Relaxed structures: In0.3125Al0.375Ga0.3125As/In0.25Al0.75As0.8125P0.1875 on InP(001)

Each layer is strained to the substrate's lattice, and an alloy is one quasirandom cell.

Bulk In0.25Al0.75As0.8125P0.1875, strained in its (001) plane (12 Al, 13 As, 4 In and 3 P atoms), relaxed in r2SCAN+rVV10:
32
Lattice="8.3226 0 0 0 8.3226 0 0 0 11.1192" pbc="T T T"
Al 4.223 4.169 0.719
In 8.261 4.177 0.705
Al 4.191 8.314 0.68
In 8.294 8.307 0.663
As 2.181 4.254 2.069
As 2.17 8.234 2.099
As 6.151 0.011 2.19
P 6.136 4.157 2.16
In 2.081 2.107 3.548
Al 6.235 2.147 3.505
Al 2.122 6.218 3.512
Al 6.197 6.185 3.468
As 8.306 6.129 4.784
P 8.204 2.196 4.865
As 4.176 6.226 4.914
As 4.274 2.093 4.992
In 8.293 0.023 6.231
Al 8.256 4.134 6.267
Al 4.218 4.172 6.314
Al 4.187 8.309 6.274
As 2.083 4.151 7.601
P 6.233 4.165 7.634
As 2.179 0.006 7.691
As 6.141 8.317 7.728
Al 2.131 2.107 9.016
Al 6.198 2.142 8.979
Al 2.129 6.213 8.999
Al 6.208 6.179 8.966
As 8.313 2.096 10.248
As 8.31 6.226 10.219
As 4.179 2.105 10.446
As 4.193 6.215 10.421

A superlattice of the two layers (26 Al, 43 As, 9 Ga, 13 In and 5 P atoms), relaxed in r2SCAN:
96
Lattice="8.3226 0 0 0 8.3226 0 0 0 33.7805" pbc="T T T"
Al 8.301 0.01 0.623
Ga 8.313 4.163 0.649
Ga 4.168 8.285 0.716
Ga 4.155 4.204 0.771
As 6.263 8.217 2.019
As 2.047 8.32 2.03
As 2.031 4.169 2.097
As 6.276 4.27 2.066
Al 2.051 2.059 3.426
In 6.272 2.063 3.486
Al 2.044 6.269 3.456
Ga 6.28 6.265 3.502
As 4.037 2.08 4.837
As 4.148 6.247 4.789
As 0.129 1.979 4.945
As 0.017 6.346 4.913
Al 0.039 0.008 6.408
In 4.119 -0.001 6.401
In 0.044 4.161 6.398
In 4.116 4.167 6.393
As 6.339 0.1 7.82
As 6.243 4.067 7.909
As 1.976 8.312 7.946
As 2.079 4.17 8.039
Al 2.058 2.063 9.334
Ga 6.266 2.063 9.328
Al 2.058 6.259 9.336
In 6.272 6.266 9.331
As 4.158 2.058 10.681
As 4.058 6.263 10.742
As 0.007 2.073 10.755
As 0.115 6.249 10.821
Ga 4.123 0.005 12.098
Ga 0.04 4.156 12.145
Ga 4.13 4.156 12.059
Al 0.041 0.004 12.157
As 6.212 4.237 13.402
As 6.219 8.243 13.405
As 2.124 4.138 13.54
As 2.11 0.024 13.564
Ga 6.192 6.243 14.832
In 6.197 2.076 14.895
Al 2.133 6.234 14.897
Al 2.137 2.089 14.95
As 8.298 6.232 16.124
As 0.089 2.088 16.28
As 4.193 6.24 16.337
As 4.085 2.08 16.472
Al 4.217 4.19 17.78
In 8.268 4.211 17.777
Al 4.172 8.291 17.784
In 8.313 8.271 17.758
P 6.133 4.164 19.226
As 2.186 4.284 19.154
As 2.171 8.209 19.219
As 6.154 0.005 19.267
In 2.082 2.117 20.618
Al 6.236 2.15 20.582
Al 2.125 6.212 20.636
Al 6.195 6.182 20.556
P 8.204 2.198 21.948
As 8.299 6.125 21.887
As 4.185 6.223 22.021
As 4.274 2.094 22.076
In 8.291 0.025 23.329
Al 8.253 4.129 23.363
Al 4.221 4.166 23.414
Al 4.188 8.313 23.371
As 2.083 4.149 24.701
P 6.234 4.16 24.734
As 2.18 0.005 24.793
As 6.138 8.318 24.831
Al 2.132 2.108 26.12
Al 6.198 2.143 26.081
Al 2.129 6.209 26.106
Al 6.206 6.173 26.069
As 8.311 2.096 27.349
As 8.306 6.222 27.328
As 4.196 6.203 27.535
As 4.183 2.113 27.552
In 8.26 4.17 28.935
Al 4.197 8.317 28.893
In 8.282 8.31 28.885
Al 4.225 4.161 28.974
As 2.169 4.236 30.319
As 2.174 8.242 30.294
As 6.141 0.015 30.421
P 6.149 4.148 30.421
Al 2.106 6.24 31.707
Al 6.204 6.193 31.707
In 2.068 2.077 31.794
Al 6.245 2.133 31.771
As 0 6.241 33.02
As 4.148 6.227 33.104
As 4.262 2.099 33.241
P 8.208 2.092 33.157
